Relaxed surfaces of ZrTiPd (P4/nmm)

Miller indices refer to the conventional cell with roughly a = 3.2 Å, c = 10.4 Å. A slab's termination, or an adsorbate's site, needn't be the most stable one. Unless it was free, the lattice is the bulk crystal's, which may come from another functional.

A (201) slab (16 Pd, 16 Ti and 16 Zr atoms), relaxed in r2SCAN:
48
Lattice="3.1863 0 0 0 21.4785 0 0 0 27.2822" pbc="T T F"
Zr 0.797 1.053 7.646
Pd 2.39 13.505 7.959
Ti 0.797 4.627 8.295
Ti 2.39 16.299 8.352
Zr 2.39 20.048 8.545
Pd 0.797 7.49 8.604
Zr 0.797 11.431 9.021
Pd 2.39 2.871 9.3
Pd 0.797 17.834 9.618
Ti 0.797 14.582 9.757
Ti 2.39 5.955 10.06
Zr 2.39 9.071 10.269
Zr 0.797 0.411 10.506
Pd 2.39 12.901 11.112
Ti 0.797 3.929 11.206
Ti 2.39 16.251 11.382
Zr 2.39 19.436 11.68
Pd 0.797 7.177 11.948
Zr 0.797 10.893 12.271
Pd 2.39 2.125 12.379
Ti 0.797 14.342 12.76
Ti 2.39 5.307 13.063
Pd 0.797 17.565 13.232
Zr 0.797 21.376 13.554
Zr 2.39 8.715 13.728
Pd 2.39 12.526 14.05
Ti 0.797 3.306 14.219
Ti 2.39 15.748 14.522
Pd 0.797 6.487 14.903
Zr 2.39 19.198 15.011
Pd 2.39 1.435 15.335
Zr 0.797 10.654 15.602
Ti 0.797 13.839 15.9
Ti 2.39 4.683 16.076
Pd 0.797 17.19 16.171
Zr 2.39 8.201 16.777
Zr 0.797 21.02 17.013
Ti 0.797 2.657 17.222
Ti 2.39 15.508 17.525
Pd 2.39 12.257 17.665
Pd 0.797 5.741 17.983
Zr 2.39 18.659 18.261
Pd 2.39 1.122 18.679
Zr 0.797 10.043 18.737
Ti 0.797 13.792 18.93
Ti 2.39 3.985 18.987
Pd 0.797 16.585 19.324
Zr 2.39 7.56 19.637

A (212) slab (18 Pd, 18 Ti and 18 Zr atoms), relaxed in r2SCAN:
54
Lattice="7.1248 0 0 1.425 10.9961 0 0 0 27.261" pbc="T T F"
Zr 0.357 2.751 7.622
Pd 2.495 4.524 7.921
Ti 4.592 6.152 8.342
Ti 6.711 8.177 8.497
Zr 2.521 0.617 8.741
Pd 6.884 5.197 8.678
Pd 1.87 9.587 8.692
Zr 4.641 3.048 8.847
Ti 1.804 6.605 9.496
Ti 3.95 8.394 9.691
Zr 6.731 1.005 9.93
Pd 5.96 10.064 10.038
Zr 1.804 3.296 10.226
Pd 3.877 5.407 10.702
Ti 6.116 6.939 10.802
Ti 8.214 8.828 11.029
Pd 3.258 10.54 11.253
Zr 3.963 1.48 11.433
Zr 6.109 3.729 11.516
Pd 1.138 5.703 11.92
Ti 3.22 7.413 12.193
Ti 5.361 9.168 12.405
Pd 7.494 10.848 12.65
Zr 1.036 1.805 12.847
Zr 3.2 4.015 13.044
Pd 5.348 5.987 13.274
Ti 7.485 7.709 13.509
Ti 2.489 9.566 13.752
Pd 3.202 0.292 13.987
Zr 5.35 2.263 14.217
Zr 7.513 4.474 14.414
Pd 2.481 6.427 14.611
Ti 4.614 8.106 14.856
Ti 6.755 9.861 15.068
Pd 0.287 0.575 15.341
Zr 2.441 2.55 15.745
Zr 4.587 4.798 15.828
Pd 6.716 6.735 16.008
Ti 1.761 8.447 16.232
Ti 3.859 10.335 16.459
Pd 4.673 0.871 16.559
Zr 6.746 2.982 17.035
Pd 4.014 7.21 17.223
Zr 1.819 5.273 17.33
Ti 6.024 8.881 17.57
Ti 8.171 10.67 17.765
Zr 3.908 3.23 18.413
Zr 6.029 5.661 18.52
Pd 1.666 1.081 18.583
Pd 8.105 7.688 18.569
Ti 3.264 9.098 18.764
Ti 3.958 0.127 18.919
Pd 6.055 1.754 19.34
Zr 1.067 3.528 19.639

A (313) slab (24 Pd, 24 Ti and 24 Zr atoms), relaxed in r2SCAN:
72
Lattice="10.076 0 0 1.0076 11.0422 0 0 0 26.9493" pbc="T T F"
Pd 9.58 8.872 7.778
Zr 1.65 10.788 8.122
Ti 4.534 7.303 8.244
Zr 2.425 2.511 8.539
Ti 9.558 6.118 8.545
Pd 6.578 8.984 8.614
Zr 7.492 0.237 8.826
Pd 4.374 4.615 8.925
Ti 1.554 7.953 9.14
Zr 9.66 2.425 9.174
Pd 3.748 9.47 9.341
Pd 1.468 4.914 9.463
Ti 6.598 6.051 9.73
Zr 4.605 0.558 9.781
Zr 6.479 3.012 9.952
Ti 8.561 8.099 10.015
Pd 8.771 4.767 10.513
Ti 3.476 6.458 10.49
Pd 10.357 10.046 10.484
Zr 1.587 0.743 10.907
Ti 5.594 8.317 10.885
Zr 3.51 3.165 11.263
Ti 10.619 6.71 11.337
Pd 7.592 10.096 11.425
Zr 8.484 1.307 11.738
Ti 2.521 8.758 11.792
Pd 5.379 5.265 11.94
Zr 0.617 3.409 12.161
Pd 4.776 10.461 12.224
Ti 7.605 6.938 12.377
Zr 5.623 1.573 12.663
Pd 2.55 5.634 12.815
Ti 9.566 8.886 12.775
Zr 7.569 3.958 13.048
Ti 4.501 7.396 13.245
Pd 1.293 10.813 13.283
Pd 9.791 5.746 13.666
Ti 6.583 9.163 13.704
Zr 2.507 1.558 13.901
Pd 8.534 10.925 14.134
Ti 1.518 7.673 14.174
Zr 4.453 3.943 14.286
Ti 3.478 9.621 14.572
Pd 6.308 6.098 14.726
Zr 9.459 2.108 14.789
Pd 4.697 0.252 15.009
Zr 1.592 4.209 15.211
Ti 8.563 7.801 15.157
Pd 3.491 6.463 15.524
Ti 10.541 9.849 15.612
Zr 6.566 2.352 15.686
Zr 8.489 4.774 16.042
Ti 5.49 8.242 16.065
Pd 1.305 0.75 16.436
Pd 0.726 6.513 16.466
Ti 7.607 10.1 16.46
Ti 2.523 8.459 16.934
Zr 3.597 2.505 16.997
Zr 5.471 4.959 17.169
Ti 4.486 10.508 17.219
Pd 8.608 0.603 17.487
Pd 7.336 7.089 17.608
Zr 0.416 3.092 17.775
Ti 9.53 8.605 17.81
Pd 5.702 0.902 18.025
Zr 2.584 5.28 18.124
Pd 4.506 7.575 18.336
Zr 7.651 3.006 18.41
Ti 1.526 10.441 18.405
Ti 6.549 9.256 18.705
Zr 9.433 5.771 18.827
Pd 1.504 7.687 19.171

A (313) slab (36 Pd, 36 Ti and 36 Zr atoms), relaxed in r2SCAN:
108
Lattice="10.076 0 0 1.0076 11.0422 0 0 0 32.764" pbc="T T F"
Pd 9.563 8.892 7.777
Zr 1.634 10.812 8.137
Ti 4.531 7.363 8.251
Zr 2.445 2.506 8.54
Ti 9.59 6.19 8.527
Pd 6.586 9.002 8.623
Zr 7.535 0.241 8.894
Pd 4.378 4.668 8.899
Zr 9.661 2.466 9.13
Ti 1.568 8.018 9.167
Pd 1.486 4.951 9.428
Pd 3.757 9.525 9.357
Ti 6.595 6.102 9.714
Zr 4.639 0.547 9.834
Zr 6.506 3.015 9.933
Ti 8.564 8.14 10.035
Pd 8.76 4.83 10.461
Ti 3.482 6.492 10.493
Pd 10.388 9.99 10.598
Zr 1.575 0.779 10.898
Ti 5.597 8.356 10.917
Zr 3.575 3.194 11.206
Ti 10.63 6.754 11.339
Pd 7.627 10.088 11.532
Zr 8.525 1.327 11.735
Pd 5.404 5.334 11.926
Ti 2.549 8.773 11.852
Zr 0.653 3.508 12.043
Pd 4.779 10.458 12.294
Ti 7.603 6.976 12.389
Zr 5.664 1.565 12.683
Pd 2.577 5.649 12.83
Ti 9.581 8.877 12.863
Zr 7.592 3.986 13
Ti 4.525 7.406 13.309
Pd 1.355 10.725 13.379
Pd 9.768 5.769 13.665
Zr 2.537 1.618 13.76
Ti 6.599 9.19 13.797
Zr 4.496 3.993 14.213
Ti 1.561 7.638 14.243
Pd 8.588 10.899 14.305
Zr 9.532 2.147 14.615
Pd 6.4 6.085 14.725
Ti 3.527 9.613 14.688
Zr 1.594 4.268 15.145
Pd 4.703 0.271 15.159
Ti 8.576 7.787 15.232
Zr 6.649 2.37 15.601
Pd 3.545 6.464 15.633
Ti 10.552 9.742 15.692
Zr 8.556 4.78 16.034
Ti 5.513 8.2 16.147
Pd 1.347 0.567 16.197
Pd 0.668 6.605 16.567
Ti 7.586 10.014 16.617
Zr 3.535 2.392 16.73
Pd 8.546 0.708 17.131
Ti 2.547 8.471 17.072
Zr 5.443 4.802 17.163
Ti 4.523 10.427 17.532
Zr 0.421 2.903 17.619
Pd 7.388 6.901 17.605
Pd 5.691 1.087 18.039
Zr 2.559 5.024 18.149
Ti 9.572 8.601 18.076
Pd 4.511 7.314 18.459
Ti 1.462 10.576 18.521
Zr 7.595 3.178 18.551
Zr 9.554 5.554 19.004
Ti 6.499 9.024 18.967
Pd 2.323 1.403 19.099
Pd 1.668 7.489 19.385
Ti 8.574 10.808 19.455
Zr 4.5 3.186 19.764
Pd 9.515 1.523 19.934
Ti 3.518 9.337 19.901
Zr 6.427 5.607 20.081
Ti 4.488 0.196 20.375
Pd 8.32 7.756 20.47
Zr 1.363 3.663 20.721
Pd 6.687 1.838 20.838
Ti 10.55 9.441 20.912
Zr 3.566 5.845 21.029
Pd 5.472 8.126 21.232
Ti 1.461 0.418 21.425
Zr 8.516 3.977 21.558
Ti 7.501 9.858 21.847
Zr 10.516 6.393 21.866
Pd 2.711 8.224 22.166
Ti 8.609 0.68 22.271
Pd 3.331 2.341 22.303
Ti 4.535 10.073 22.729
Zr 5.585 4.157 22.831
Zr 7.452 6.625 22.93
Ti 5.496 1.07 23.05
Pd 0.529 2.221 23.336
Pd 9.342 8.689 23.407
Zr 2.43 4.705 23.634
Ti 1.455 10.196 23.597
Pd 7.713 2.503 23.865
Zr 4.556 6.931 23.87
Pd 6.513 9.212 24.14
Ti 2.501 0.982 24.237
Zr 9.646 4.665 24.224
Ti 8.568 10.851 24.513
Zr 1.389 7.402 24.627
Pd 3.536 9.322 24.987

A (215) slab (20 Pd, 20 Ti and 20 Zr atoms), relaxed in r2SCAN with the first 22 atoms held:
60
Lattice="7.1248 0 0 0 12.7889 0 0 0 26.9488" pbc="T T F"
Pd 3.206 0.125 11.5
Zr 4.631 5.069 11.616
Ti 1.069 11.26 11.753
Ti 6.056 9.468 12.096
Zr 2.494 2.869 12.233
Pd 3.919 7.813 12.349
Pd 0.356 0.919 12.684
Zr 1.781 5.863 12.799
Ti 5.344 12.053 12.936
Ti 3.206 10.262 13.28
Zr 6.769 3.663 13.417
Pd 1.069 8.607 13.532
Pd 4.631 1.713 13.867
Zr 6.056 6.657 13.982
Ti 2.494 0.058 14.119
Ti 0.356 11.056 14.463
Zr 3.919 4.457 14.6
Pd 5.344 9.401 14.715
Pd 1.781 2.507 15.05
Zr 3.206 7.451 15.166
Ti 6.769 0.852 15.303
Ti 4.631 11.85 15.647
Zr 6.624 12.572 7.875
Zr 6.099 2.808 8.079
Pd 4.642 10.559 8.185
Ti 2.4 9.104 8.359
Zr 3.871 0.611 8.61
Ti 0.353 7.095 8.827
Pd 5.39 5.36 9.037
Zr 3.171 3.56 9.153
Pd 1.718 11.388 9.22
Ti 6.807 9.668 9.412
Pd 2.638 6.321 9.643
Ti 4.66 7.933 9.737
Zr 1.098 1.392 9.798
Zr 0.411 4.328 10.442
Pd 6.082 12.072 10.434
Ti 3.91 10.511 10.585
Zr 5.356 2.097 10.93
Ti 1.81 8.642 10.939
Pd 6.682 7.124 11.247
Zr 1.097 5.243 15.795
Pd 2.52 10.133 15.938
Pd 6.095 3.197 16.098
Ti 3.894 1.694 16.448
Zr 0.3 8.194 16.418
Ti 1.78 12.628 16.78
Zr 5.283 6.011 17.023
Pd 6.773 10.948 17.064
Ti 1.057 2.416 17.612
Zr 4.672 9.003 17.65
Pd 3.165 4.046 17.786
Ti 6.004 0.628 17.981
Zr 2.487 6.876 18.136
Pd 3.875 11.742 18.09
Pd 0.383 4.899 18.333
Zr 1.785 9.898 18.541
Ti 5.411 3.199 18.575
Ti 3.342 1.276 19.009
Pd 1.132 12.706 19.168

A (223) slab (22 Pd, 22 Ti and 22 Zr atoms), relaxed in r2SCAN with the first 27 atoms held:
66
Lattice="4.5061 0 0 2.2531 22.2903 0 0 0 27.73" pbc="T T F"
Pd 2.253 6.279 11.642
Ti 4.506 14.039 11.747
Zr 2.253 21.617 11.794
Zr 4.506 8.061 12.209
Ti 2.253 15.639 12.256
Pd 2.253 1.109 12.361
Pd 4.506 17.083 12.716
Ti 4.506 2.552 12.82
Zr 2.253 10.13 12.867
Ti 2.253 4.152 13.33
Zr 2.253 18.865 13.283
Pd 4.506 11.912 13.435
Pd 4.506 5.596 13.789
Ti 2.253 13.356 13.894
Zr 4.506 20.933 13.941
Zr 2.253 7.378 14.356
Ti 4.506 14.956 14.403
Pd 4.506 0.425 14.508
Pd 2.253 16.399 14.863
Ti 2.253 1.869 14.967
Zr 4.506 9.447 15.014
Zr 4.506 18.182 15.43
Ti 4.506 3.469 15.477
Pd 2.253 11.229 15.582
Pd 2.253 4.913 15.936
Ti 4.506 12.672 16.041
Zr 2.253 20.25 16.088
Zr 4.506 0.715 7.86
Pd 2.253 2.438 8.234
Ti 4.506 3.806 8.667
Zr 2.253 11.62 8.847
Zr 2.253 20.061 9.033
Ti 2.253 5.542 9.207
Pd 4.506 13.303 9.288
Pd 4.506 6.891 9.596
Zr 4.506 22.109 9.642
Ti 2.253 14.668 9.721
Zr 2.253 8.679 9.943
Pd 4.506 1.85 10.3
Ti 4.506 16.385 10.265
Pd 2.253 17.675 10.447
Ti 2.253 3.232 10.695
Zr 4.506 10.682 10.652
Zr 4.506 19.503 11.143
Ti 4.506 4.833 11.205
Pd 2.253 12.667 11.353
Ti 2.253 14.273 16.532
Zr 4.506 6.853 16.602
Pd 4.506 21.992 16.591
Pd 4.506 15.663 16.92
Ti 4.506 1.189 17.076
Zr 2.253 8.835 17.282
Ti 2.253 2.776 17.544
Pd 4.506 10.605 17.64
Zr 2.253 17.639 17.639
Pd 4.506 4.3 17.986
Ti 2.253 11.959 18.018
Zr 4.506 19.641 18.363
Zr 2.253 5.93 18.486
Ti 4.506 13.689 18.562
Pd 2.253 21.427 18.7
Pd 2.253 15.023 19.004
Ti 2.253 0.482 19.051
Zr 4.506 16.702 19.438
Ti 4.506 2.261 19.53
Pd 2.253 3.347 19.97

A (223) slab (22 Pd, 22 Ti and 22 Zr atoms), relaxed in r2SCAN:
66
Lattice="4.5061 0 0 2.2531 22.2903 0 0 0 26.454" pbc="T T F"
Pd 4.506 7.126 7.744
Zr 2.253 0.186 7.879
Ti 2.253 14.446 7.953
Zr 2.253 8.664 8.057
Pd 4.506 1.87 8.42
Ti 4.506 16.307 8.377
Pd 2.253 17.646 8.649
Ti 2.253 3.309 8.822
Zr 4.506 10.845 8.824
Zr 4.506 19.446 8.853
Pd 2.253 6.162 9.236
Pd 2.253 12.443 9.441
Ti 4.506 4.978 9.521
Zr 2.253 21.468 9.564
Ti 4.506 14.019 9.784
Zr 4.506 7.996 10.209
Ti 2.253 15.601 10.329
Pd 2.253 1.245 10.38
Pd 4.506 17.126 10.811
Ti 4.506 2.596 10.865
Zr 2.253 9.978 10.865
Zr 2.253 18.852 11.202
Ti 2.253 4.233 11.394
Pd 4.506 11.868 11.419
Zr 4.506 20.933 11.645
Ti 2.253 13.311 11.936
Pd 4.506 5.643 12.109
Pd 4.506 0.408 12.383
Zr 2.253 7.297 12.438
Ti 4.506 14.948 12.429
Ti 2.253 1.896 12.933
Pd 2.253 16.434 12.9
Zr 4.506 9.337 13.034
Zr 4.506 18.292 13.42
Ti 4.506 3.442 13.521
Pd 2.253 11.194 13.554
Ti 4.506 12.68 14.025
Zr 2.253 20.331 14.016
Pd 2.253 4.929 14.071
Pd 4.506 21.985 14.345
Ti 2.253 14.317 14.518
Zr 4.506 6.696 14.809
Pd 4.506 15.761 15.035
Ti 4.506 1.105 15.06
Zr 2.253 8.776 15.252
Ti 2.253 2.742 15.589
Pd 4.506 10.502 15.643
Zr 2.253 17.65 15.589
Pd 4.506 4.093 16.074
Ti 2.253 12.027 16.125
Zr 4.506 19.632 16.245
Ti 4.506 13.61 16.67
Ti 2.253 0.36 16.933
Zr 2.253 6.16 16.89
Pd 2.253 15.185 17.013
Pd 2.253 21.466 17.218
Ti 4.506 2.029 17.632
Zr 4.506 8.183 17.601
Zr 4.506 16.783 17.63
Pd 2.253 9.982 17.805
Pd 2.253 3.468 18.034
Ti 4.506 11.321 18.077
Zr 2.253 18.964 18.397
Ti 2.253 13.182 18.501
Zr 4.506 5.152 18.575
Pd 4.506 20.502 18.71

A (215) slab (20 Pd, 20 Ti and 20 Zr atoms), relaxed in r2SCAN with the first 21 atoms held:
60
Lattice="7.1248 0 0 0 12.7889 0 0 0 26.6965" pbc="T T F"
Ti 3.206 10.262 11.394
Zr 6.769 3.663 11.531
Pd 1.069 8.607 11.646
Pd 4.631 1.713 11.981
Zr 6.056 6.657 12.096
Ti 2.494 0.058 12.233
Ti 0.356 11.056 12.577
Zr 3.919 4.457 12.714
Pd 5.344 9.401 12.83
Pd 1.781 2.507 13.164
Zr 3.206 7.451 13.28
Ti 6.769 0.852 13.417
Ti 4.631 11.85 13.761
Zr 1.069 5.251 13.898
Pd 2.494 10.195 14.013
Pd 6.056 3.301 14.348
Zr 0.356 8.245 14.463
Ti 3.919 1.646 14.6
Ti 1.781 12.643 14.944
Zr 5.344 6.045 15.081
Pd 6.769 10.989 15.196
Ti 6.649 9.926 7.74
Ti 4.578 7.973 8.11
Zr 0.986 1.269 8.266
Pd 2.473 6.243 8.355
Zr 0.345 4.299 8.549
Pd 6.059 12.192 8.641
Ti 3.92 10.532 8.726
Pd 6.776 7.089 8.982
Zr 5.304 2.168 9.069
Ti 1.786 8.67 9.155
Pd 3.181 0.181 9.663
Zr 4.675 5.128 9.669
Ti 1.089 11.261 9.864
Zr 2.528 2.95 10.279
Ti 6.067 9.463 10.255
Pd 3.917 7.92 10.589
Pd 0.352 0.906 10.854
Zr 1.759 5.879 10.911
Ti 5.328 12.077 11.087
Pd 3.281 4.006 15.461
Ti 1.034 2.483 15.775
Zr 4.606 9.019 15.77
Ti 6.062 0.601 16.107
Zr 2.454 6.773 16.238
Pd 3.878 11.814 16.268
Ti 5.314 3.176 16.947
Zr 1.756 9.719 16.943
Pd 0.158 4.737 17.213
Ti 3.166 1.434 17.276
Zr 6.758 7.558 17.531
Pd 1.129 12.517 17.478
Pd 4.586 5.768 17.678
Ti 2.509 3.999 17.896
Zr 6.112 10.543 18.092
Ti 0.456 2.014 18.364
Pd 5.336 0.579 18.51
Zr 3.932 8.384 18.685
Pd 1.868 6.498 18.78
Zr 3.345 11.402 18.86

A (211) slab (16 Pd, 16 Ti and 16 Zr atoms), relaxed in r2SCAN:
48
Lattice="7.1248 0 0 -2.8499 10.7156 0 0 0 26.2185" pbc="T T F"
Pd 3.098 8.009 7.642
Zr -1.683 10.021 8.009
Ti 3.225 5.235 8.185
Zr 3.252 1.731 8.458
Ti -1.858 7.113 8.728
Pd 0.416 8.374 8.745
Pd 5.217 3.793 8.954
Zr 2.553 10.243 9.309
Ti 0.343 5.275 9.443
Zr 0.325 1.831 9.507
Ti 2.456 7.059 9.945
Pd 2.398 3.799 10.066
Pd 4.532 8.613 10.629
Zr -0.335 10.503 10.713
Ti 4.623 5.465 10.814
Zr 4.662 1.993 11.139
Ti -0.313 7.253 11.241
Pd -0.31 3.909 11.62
Pd 1.856 8.93 11.811
Zr 6.808 0.107 12.146
Ti 1.778 5.583 12.184
Zr 1.815 2.243 12.531
Ti 3.886 7.362 12.745
Pd 3.934 4.138 13.053
Pd -1.084 9.041 13.166
Ti -1.036 5.817 13.474
Zr 3.885 0.22 13.687
Ti 1.072 7.596 14.035
Zr 6.016 2.356 14.072
Pd 0.994 4.249 14.408
Pd 3.16 9.27 14.599
Ti 3.163 5.926 14.978
Zr 1.038 0.47 15.079
Ti -1.773 7.714 15.405
Zr 3.185 2.676 15.506
Pd 5.443 4.566 15.59
Pd 0.452 9.38 16.152
Ti 0.394 6.12 16.273
Zr 5.375 0.632 16.712
Ti 2.507 7.904 16.775
Zr 0.297 2.936 16.91
Pd -2.367 9.386 17.265
Pd 2.434 4.805 17.474
Ti 4.707 6.066 17.49
Zr 2.448 0.732 17.761
Ti -0.375 7.944 18.033
Zr 4.533 3.158 18.21
Pd -0.248 5.17 18.576
